Relaxed structures from a DFT study of interstitial F at the 30° Shockley partial in Ge (Fd-3m)

They can include metastable forms and reference structures, such as a clean host or a free molecule. Learned potentials proposed many of the starting structures, and made any amorphous part.

The defect in the dipole's cell (FGe576, charge -1), relaxed in r2SCAN:
577
Lattice="21.4749 -19.7064 0.976 20.3655 19.7064 -0.8394 0 0 16.0607" pbc="T T T"
Ge 12.506 6.931 -0.278
Ge 12.523 9.415 -0.327
Ge 28.772 10.255 -0.283
Ge 17.227 6.141 -0.155
Ge 26.491 6.969 -0.2
Ge 26.473 9.417 -0.201
Ge 14.862 10.228 -0.197
Ge 14.899 12.697 -0.165
Ge 21.94 2.862 -0.058
Ge 17.28 3.684 -0.088
Ge 24.188 6.143 -0.142
Ge 19.547 6.958 -0.13
Ge 19.531 9.416 -0.138
Ge 21.849 10.236 -0.14
Ge 21.859 12.693 -0.106
Ge 17.234 13.517 -0.105
Ge 24.173 13.516 -0.139
Ge 24.211 15.972 -0.067
Ge 17.3 15.978 -0.019
Ge 19.636 16.811 -0.006
Ge 15.198 0.403 0.078
Ge 12.934 -0.433 0.164
Ge 12.97 -2.901 0.292
Ge 26.877 -2.847 0.26
Ge 29.32 -6.954 0.43
Ge 10.748 -6.301 0.461
Ge 10.741 -3.895 0.462
Ge 8.412 -7.021 0.585
Ge 31.692 -6.195 0.575
Ge 6.146 -2.895 0.707
Ge 6.202 -0.411 0.88
Ge 31.926 -3.773 0.972
Ge 34.208 -2.847 1.015
Ge 3.946 0.428 0.979
Ge 41.297 -0.424 1.116
Ge 39.011 0.418 1.18
Ge 4.229 2.885 1.195
Ge 6.598 3.683 1.273
Ge 34.286 -0.377 1.377
Ge 6.646 6.15 1.366
Ge 34.564 3.771 1.496
Ge 34.583 6.21 1.537
Ge 8.996 6.934 1.582
Ge 32.261 2.998 1.704
Ge 29.958 7.012 1.663
Ge 29.944 9.45 1.691
Ge 11.361 10.231 1.67
Ge 9.599 -0.653 1.799
Ge 11.437 2.805 1.758
Ge 13.755 3.664 1.843
Ge 27.709 3.702 1.834
Ge 13.714 6.13 1.756
Ge 27.667 6.156 1.789
Ge 16.042 6.953 1.838
Ge 16.037 9.417 1.824
Ge 25.314 10.231 1.817
Ge 25.317 12.68 1.847
Ge 18.459 2.861 1.941
Ge 25.416 2.871 1.911
Ge 20.768 3.682 1.94
Ge 20.713 6.137 1.885
Ge 23.025 6.958 1.869
Ge 23.005 9.412 1.862
Ge 18.364 10.235 1.868
Ge 18.386 12.696 1.905
Ge 20.709 13.519 1.914
Ge 23.245 -0.417 2.045
Ge 30.112 -0.393 1.975
Ge 25.543 0.416 1.998
Ge 20.764 15.977 1.995
Ge 23.083 16.809 1.966
Ge 16.285 -0.422 2.137
Ge 11.749 0.381 2.146
Ge 18.583 0.408 2.089
Ge 18.761 -16.816 2.191
Ge 21.084 -15.987 2.168
Ge 21.135 -13.529 2.244
Ge 21.061 -3.692 2.198
Ge 16.417 -2.877 2.224
Ge 23.37 -2.87 2.199
Ge 16.525 -12.686 2.305
Ge 23.462 -12.712 2.26
Ge 23.477 -10.251 2.289
Ge 16.524 -10.237 2.33
Ge 18.835 -9.42 2.288
Ge 25.807 -9.439 2.34
Ge 18.811 -6.966 2.276
Ge 25.793 -6.975 2.317
Ge 14.172 -6.166 2.349
Ge 21.123 -6.148 2.262
Ge 14.126 -3.713 2.296
Ge 28.075 -3.694 2.308
Ge 28.124 -6.157 2.412
Ge 9.583 -3.009 2.437
Ge 32.252 0.643 2.356
Ge 30.495 -10.287 2.515
Ge 11.896 -9.459 2.454
Ge 11.882 -7.021 2.481
Ge 30.372 -2.799 2.534
Ge 32.877 -6.998 2.633
Ge 7.258 -6.216 2.612
Ge 7.28 -3.778 2.659
Ge 35.223 -6.184 2.822
Ge 7.574 0.375 2.803
Ge 35.349 -3.724 2.986
Ge 37.682 -2.896 3.005
Ge 2.832 -0.426 2.981
Ge 0.547 0.416 3.044
Ge 37.908 -0.433 3.19
Ge 35.654 0.409 3.292
Ge 7.798 2.824 3.262
Ge 35.702 2.892 3.451
Ge 10.175 6.073 3.628
Ge 33.429 7.015 3.565
Ge 10.17 3.578 3.693
Ge 31.099 3.885 3.677
Ge 31.093 6.292 3.682
Ge 12.514 6.921 3.742
Ge 12.527 9.401 3.707
Ge 28.789 10.239 3.73
Ge 28.869 2.893 3.836
Ge 26.504 6.971 3.806
Ge 26.479 9.422 3.81
Ge 14.862 10.226 3.827
Ge 14.95 2.851 3.893
Ge 17.271 3.676 3.929
Ge 24.249 3.688 3.919
Ge 17.219 6.136 3.863
Ge 24.199 6.142 3.869
Ge 19.54 6.956 3.886
Ge 19.529 9.415 3.876
Ge 21.847 10.237 3.874
Ge 14.894 12.696 3.869
Ge 21.866 12.695 3.908
Ge 17.231 13.514 3.923
Ge 24.182 13.518 3.873
Ge 24.231 15.976 3.943
Ge 28.901 0.421 3.952
Ge 21.948 2.863 3.953
Ge 17.312 15.973 4.034
Ge 19.636 16.808 4.031
Ge 19.791 -0.415 4.082
Ge 26.636 -0.413 4.052
Ge 15.071 0.399 4.126
Ge 22.087 0.409 4.052
Ge 22.215 -16.819 4.167
Ge 17.637 -15.978 4.226
Ge 24.554 -15.991 4.188
Ge 17.589 -3.697 4.229
Ge 24.548 -3.698 4.228
Ge 19.89 -2.87 4.195
Ge 12.764 -0.459 4.242
Ge 17.671 -13.521 4.292
Ge 24.616 -13.531 4.27
Ge 19.985 -12.702 4.262
Ge 26.956 -12.721 4.339
Ge 19.991 -10.245 4.291
Ge 15.367 -9.422 4.349
Ge 22.31 -9.429 4.294
Ge 15.345 -6.973 4.342
Ge 22.289 -6.971 4.278
Ge 17.649 -6.15 4.285
Ge 24.609 -6.156 4.307
Ge 12.971 -2.905 4.314
Ge 26.858 -2.861 4.267
Ge 13.068 -10.262 4.43
Ge 26.983 -10.252 4.361
Ge 29.338 -6.959 4.443
Ge 29.324 -9.441 4.494
Ge 10.7 -6.172 4.486
Ge 10.683 -3.709 4.495
Ge 31.718 -3.618 4.542
Ge 8.409 -7.021 4.601
Ge 31.679 -6.112 4.573
Ge 6.189 -2.924 4.712
Ge 6.399 -0.459 4.825
Ge 34.107 -2.858 4.937
Ge 4.097 0.407 4.944
Ge 32.316 0.634 4.919
Ge 41.236 -0.426 5.182
Ge 4.25 2.875 5.199
Ge 34.459 -0.418 5.268
Ge 38.952 0.418 5.259
Ge 6.61 3.675 5.269
Ge 6.655 6.144 5.37
Ge 34.585 3.781 5.477
Ge 34.591 6.217 5.546
Ge 32.291 2.99 5.585
Ge 9.001 6.932 5.595
Ge 29.952 7.021 5.727
Ge 29.943 9.457 5.733
Ge 11.349 10.258 5.678
Ge 11.403 2.789 5.791
Ge 27.699 3.713 5.838
Ge 13.704 6.113 5.782
Ge 27.659 6.165 5.809
Ge 16.036 9.408 5.843
Ge 25.312 10.23 5.829
Ge 30.255 -0.369 5.879
Ge 25.41 2.872 5.932
Ge 13.737 3.644 5.866
Ge 20.715 6.138 5.896
Ge 16.035 6.943 5.858
Ge 23.026 6.957 5.877
Ge 23.003 9.411 5.874
Ge 18.364 10.228 5.885
Ge 18.392 12.688 5.921
Ge 25.31 12.677 5.867
Ge 20.716 13.516 5.928
Ge 18.462 2.862 5.952
Ge 20.771 3.683 5.95
Ge 20.781 15.974 6.012
Ge 23.1 16.809 5.977
Ge 16.32 -0.423 6.1
Ge 23.219 -0.417 6.091
Ge 18.609 0.408 6.068
Ge 25.508 0.417 6.057
Ge 18.754 -16.816 6.218
Ge 21.078 -15.985 6.192
Ge 21.055 -3.693 6.214
Ge 16.422 -2.878 6.229
Ge 23.361 -2.871 6.212
Ge 21.131 -13.527 6.263
Ge 16.531 -12.682 6.314
Ge 23.457 -12.706 6.279
Ge 16.526 -10.234 6.345
Ge 23.478 -10.245 6.304
Ge 18.836 -9.419 6.305
Ge 18.809 -6.966 6.295
Ge 25.803 -6.965 6.327
Ge 21.12 -6.148 6.279
Ge 14.132 -3.716 6.316
Ge 28.1 -3.665 6.3
Ge 11.576 0.358 6.27
Ge 11.897 -9.461 6.441
Ge 25.808 -9.43 6.356
Ge 11.887 -7.025 6.443
Ge 14.179 -6.168 6.356
Ge 28.135 -6.135 6.411
Ge 30.424 -2.791 6.417
Ge 30.496 -10.289 6.529
Ge 32.85 -6.963 6.62
Ge 7.25 -6.222 6.633
Ge 9.55 -2.997 6.587
Ge 7.256 -3.786 6.708
Ge 35.193 -6.163 6.837
Ge 2.901 -0.424 6.94
Ge 7.387 0.411 6.929
Ge 35.249 -3.693 6.96
Ge 37.605 -2.886 7.011
Ge 0.616 0.417 7.017
Ge 37.751 -0.416 7.249
Ge 9.527 -0.646 7.263
Ge 7.76 2.845 7.295
Ge 35.451 0.454 7.366
Ge 35.657 2.919 7.472
Ge 10.166 6.077 7.647
Ge 33.432 7.018 7.577
Ge 10.148 3.585 7.72
Ge 31.153 3.711 7.67
Ge 31.139 6.171 7.685
Ge 12.522 9.411 7.709
Ge 28.772 10.257 7.745
Ge 28.862 2.91 7.839
Ge 12.505 6.929 7.758
Ge 26.487 6.978 7.818
Ge 26.47 9.423 7.823
Ge 14.858 10.231 7.836
Ge 29.061 0.465 7.895
Ge 14.965 2.85 7.907
Ge 17.279 3.683 7.943
Ge 24.237 3.692 7.931
Ge 17.227 6.14 7.879
Ge 24.186 6.145 7.885
Ge 19.547 6.957 7.901
Ge 19.531 9.415 7.894
Ge 21.849 10.234 7.891
Ge 14.891 12.701 7.865
Ge 21.86 12.692 7.927
Ge 17.229 13.518 7.928
Ge 24.174 13.514 7.893
Ge 26.758 -0.405 8.029
Ge 21.937 2.863 7.969
Ge 17.295 15.979 8.02
Ge 24.214 15.971 7.968
Ge 19.632 16.81 8.032
Ge 19.737 -0.417 8.109
Ge 15.198 0.402 8.108
Ge 22.033 0.408 8.075
Ge 22.233 -16.818 8.175
Ge 17.614 -15.981 8.245
Ge 24.568 -15.993 8.193
Ge 17.578 -3.694 8.246
Ge 24.552 -3.689 8.231
Ge 19.877 -2.872 8.209
Ge 12.933 -0.431 8.195
Ge 17.66 -13.523 8.31
Ge 24.623 -13.532 8.278
Ge 19.978 -12.704 8.28
Ge 26.962 -12.727 8.348
Ge 19.992 -10.246 8.307
Ge 22.312 -9.428 8.309
Ge 22.295 -6.968 8.291
Ge 17.638 -6.149 8.302
Ge 24.616 -6.149 8.315
Ge 12.97 -2.9 8.322
Ge 26.869 -2.858 8.257
Ge 26.985 -10.256 8.372
Ge 13.051 -10.243 8.445
Ge 15.361 -9.427 8.365
Ge 15.333 -6.978 8.361
Ge 29.331 -6.953 8.448
Ge 29.322 -9.438 8.505
Ge 10.749 -6.3 8.491
Ge 10.742 -3.894 8.493
Ge 31.686 -3.596 8.466
Ge 8.412 -7.02 8.614
Ge 31.664 -6.091 8.575
Ge 6.148 -2.896 8.739
Ge 6.202 -0.412 8.912
Ge 34.047 -2.836 8.957
Ge 3.946 0.426 9.012
Ge 41.296 -0.425 9.15
Ge 39.012 0.419 9.212
Ge 4.228 2.883 9.225
Ge 6.595 3.683 9.304
Ge 34.276 -0.383 9.384
Ge 6.645 6.149 9.395
Ge 34.563 3.776 9.521
Ge 34.584 6.214 9.566
Ge 8.994 6.934 9.614
Ge 32.256 3.014 9.726
Ge 29.956 7.02 9.69
Ge 29.944 9.456 9.721
Ge 11.348 10.259 9.685
Ge 9.599 -0.653 9.83
Ge 11.435 2.806 9.791
Ge 27.69 3.74 9.84
Ge 13.713 6.13 9.79
Ge 27.657 6.184 9.81
Ge 25.315 10.23 9.848
Ge 25.409 2.877 9.935
Ge 13.753 3.665 9.877
Ge 20.714 6.137 9.917
Ge 16.041 6.955 9.871
Ge 23.025 6.957 9.899
Ge 16.036 9.419 9.854
Ge 23.005 9.411 9.893
Ge 18.363 10.236 9.9
Ge 18.384 12.697 9.934
Ge 25.318 12.678 9.878
Ge 20.708 13.519 9.946
Ge 30.086 -0.367 9.984
Ge 25.529 0.42 10.009
Ge 18.458 2.861 9.972
Ge 20.769 3.681 9.97
Ge 20.761 15.977 10.028
Ge 23.082 16.808 10
Ge 23.235 -0.414 10.068
Ge 18.583 0.407 10.119
Ge 18.763 -16.816 10.222
Ge 21.085 -15.987 10.199
Ge 21.05 -3.692 10.223
Ge 23.355 -2.869 10.211
Ge 16.284 -0.421 10.168
Ge 11.749 0.382 10.178
Ge 21.136 -13.529 10.274
Ge 16.526 -12.684 10.335
Ge 23.462 -12.711 10.29
Ge 23.478 -10.25 10.318
Ge 18.836 -9.42 10.318
Ge 18.811 -6.966 10.306
Ge 25.793 -6.972 10.34
Ge 21.123 -6.148 10.29
Ge 14.127 -3.711 10.327
Ge 28.064 -3.682 10.302
Ge 16.418 -2.876 10.255
Ge 30.373 -2.8 10.349
Ge 32.242 0.656 10.349
Ge 16.525 -10.236 10.361
Ge 25.806 -9.437 10.366
Ge 14.173 -6.164 10.379
Ge 28.119 -6.147 10.42
Ge 30.494 -10.287 10.539
Ge 11.897 -9.456 10.484
Ge 11.883 -7.019 10.511
Ge 9.585 -3.009 10.468
Ge 32.853 -6.963 10.611
Ge 7.259 -6.217 10.643
Ge 7.282 -3.779 10.691
Ge 35.198 -6.165 10.837
Ge 7.574 0.375 10.834
Ge 35.252 -3.7 10.942
Ge 37.617 -2.893 11.012
Ge 2.832 -0.427 11.013
Ge 0.547 0.416 11.076
Ge 37.894 -0.434 11.215
Ge 35.637 0.407 11.312
Ge 7.798 2.824 11.29
Ge 35.696 2.891 11.476
Ge 33.43 7.018 11.594
Ge 10.167 3.579 11.727
Ge 31.098 3.9 11.7
Ge 10.175 6.073 11.656
Ge 31.092 6.304 11.71
Ge 12.522 9.416 11.719
Ge 28.844 2.961 11.839
Ge 12.51 6.932 11.77
Ge 26.503 6.974 11.842
Ge 26.479 9.423 11.844
Ge 28.789 10.239 11.762
Ge 28.844 0.514 11.902
Ge 14.951 2.851 11.926
Ge 24.249 3.689 11.948
Ge 17.22 6.136 11.894
Ge 24.198 6.144 11.901
Ge 19.541 6.956 11.917
Ge 19.53 9.415 11.907
Ge 14.857 10.236 11.851
Ge 21.848 10.236 11.906
Ge 14.886 12.709 11.878
Ge 21.866 12.694 11.938
Ge 17.224 13.519 11.947
Ge 24.183 13.516 11.904
Ge 21.948 2.864 11.985
Ge 17.272 3.676 11.961
Ge 17.279 15.98 12.04
Ge 24.233 15.974 11.974
Ge 19.79 -0.414 12.114
Ge 26.614 -0.397 12.067
Ge 22.086 0.409 12.082
Ge 19.614 16.81 12.053
Ge 22.216 -16.819 12.198
Ge 24.554 -15.992 12.218
Ge 24.516 -3.697 12.24
Ge 19.891 -2.869 12.227
Ge 26.816 -2.854 12.243
Ge 15.072 0.399 12.158
Ge 17.633 -15.979 12.254
Ge 17.669 -13.522 12.322
Ge 24.616 -13.531 12.3
Ge 19.985 -12.703 12.292
Ge 19.991 -10.245 12.322
Ge 22.311 -9.429 12.323
Ge 22.288 -6.971 12.308
Ge 24.61 -6.156 12.332
Ge 17.65 -6.149 12.316
Ge 17.59 -3.696 12.261
Ge 12.972 -2.904 12.346
Ge 12.765 -0.459 12.274
Ge 26.955 -12.722 12.368
Ge 26.982 -10.252 12.387
Ge 15.368 -9.42 12.379
Ge 15.345 -6.971 12.373
Ge 31.73 -3.625 12.356
Ge 13.069 -10.259 12.46
Ge 29.321 -9.442 12.517
Ge 29.327 -6.959 12.45
Ge 10.701 -6.172 12.517
Ge 10.684 -3.71 12.526
Ge 8.409 -7.021 12.632
Ge 31.663 -6.11 12.571
Ge 6.189 -2.925 12.743
Ge 6.4 -0.46 12.856
Ge 32.31 0.653 12.904
Ge 34.083 -2.844 12.951
Ge 4.099 0.407 12.974
Ge 41.229 -0.425 13.209
Ge 4.252 2.876 13.228
Ge 34.44 -0.413 13.294
Ge 38.944 0.417 13.283
Ge 6.612 3.675 13.299
Ge 6.656 6.145 13.399
Ge 34.583 3.78 13.503
Ge 32.286 2.996 13.607
Ge 34.591 6.216 13.576
Ge 9.002 6.934 13.623
Ge 11.348 10.264 13.698
Ge 30.176 -0.227 13.808
Ge 11.405 2.788 13.819
Ge 13.704 6.117 13.806
Ge 27.659 6.167 13.848
Ge 29.953 7.02 13.761
Ge 29.944 9.456 13.766
Ge 30.159 -2.651 13.889
Ge 13.736 3.647 13.896
Ge 27.699 3.714 13.878
Ge 20.716 6.138 13.928
Ge 16.034 6.947 13.886
Ge 23.027 6.957 13.91
Ge 16.035 9.412 13.865
Ge 23.004 9.41 13.906
Ge 18.363 10.231 13.913
Ge 25.313 10.228 13.864
Ge 18.39 12.692 13.944
Ge 25.311 12.675 13.899
Ge 18.464 2.862 13.984
Ge 25.408 2.876 13.965
Ge 20.772 3.682 13.983
Ge 20.714 13.517 13.956
Ge 20.774 15.976 14.032
Ge 23.095 16.81 14.003
Ge 16.322 -0.423 14.132
Ge 23.216 -0.416 14.124
Ge 18.611 0.409 14.101
Ge 25.504 0.421 14.085
Ge 18.75 -16.816 14.246
Ge 21.075 -15.986 14.221
Ge 21.058 -3.692 14.249
Ge 23.366 -2.87 14.247
Ge 21.131 -13.527 14.294
Ge 16.53 -12.682 14.344
Ge 23.457 -12.706 14.308
Ge 23.477 -10.245 14.335
Ge 18.836 -9.419 14.336
Ge 18.809 -6.965 14.327
Ge 21.121 -6.148 14.311
Ge 14.134 -3.716 14.348
Ge 27.98 -3.686 14.301
Ge 16.424 -2.878 14.262
Ge 11.577 0.357 14.301
Ge 16.525 -10.234 14.375
Ge 25.809 -9.433 14.384
Ge 25.798 -6.968 14.359
Ge 14.179 -6.168 14.387
Ge 28.136 -6.152 14.43
Ge 11.897 -9.462 14.472
Ge 11.887 -7.026 14.474
Ge 30.495 -10.286 14.553
Ge 32.861 -6.951 14.621
Ge 9.55 -2.998 14.617
Ge 7.25 -6.222 14.665
Ge 7.257 -3.787 14.738
Ge 35.202 -6.166 14.864
Ge 35.236 -3.699 14.974
Ge 37.596 -2.884 15.035
Ge 2.901 -0.423 14.968
Ge 0.615 0.418 15.043
Ge 7.388 0.412 14.958
Ge 9.528 -0.646 15.293
Ge 37.744 -0.414 15.276
Ge 7.763 2.845 15.324
Ge 35.44 0.448 15.396
F 31.312 -2.762 15.477
Ge 35.649 2.916 15.504
Ge 33.432 7.014 15.608
Ge 10.151 3.585 15.747
Ge 31.159 3.699 15.705
Ge 10.167 6.078 15.675
Ge 31.14 6.163 15.718
Ge 29.061 0.436 15.94
Ge 14.967 2.85 15.935
Ge 28.872 2.891 15.876
Ge 24.241 3.69 15.968
Ge 19.742 -0.417 16.142
Ge 26.751 -0.401 16.063
Ge 22.038 0.407 16.112
Ge 22.232 -16.817 16.205
Ge 24.57 -15.992 16.222
Ge 19.882 -2.871 16.245
Ge 17.61 -15.984 16.275
Ge 17.658 -13.525 16.34
Ge 24.624 -13.531 16.308
Ge 19.977 -12.705 16.31
Ge 19.991 -10.247 16.338
Ge 22.311 -9.428 16.341
Ge 22.295 -6.968 16.323
Ge 17.638 -6.15 16.334
Ge 17.582 -3.695 16.278
Ge 24.558 -3.691 16.274
Ge 26.965 -12.727 16.378
Ge 26.985 -10.255 16.404
Ge 15.36 -9.429 16.395
Ge 15.333 -6.979 16.392
Ge 24.619 -6.152 16.351
Ge 13.05 -10.246 16.476
Ge 29.325 -9.441 16.533
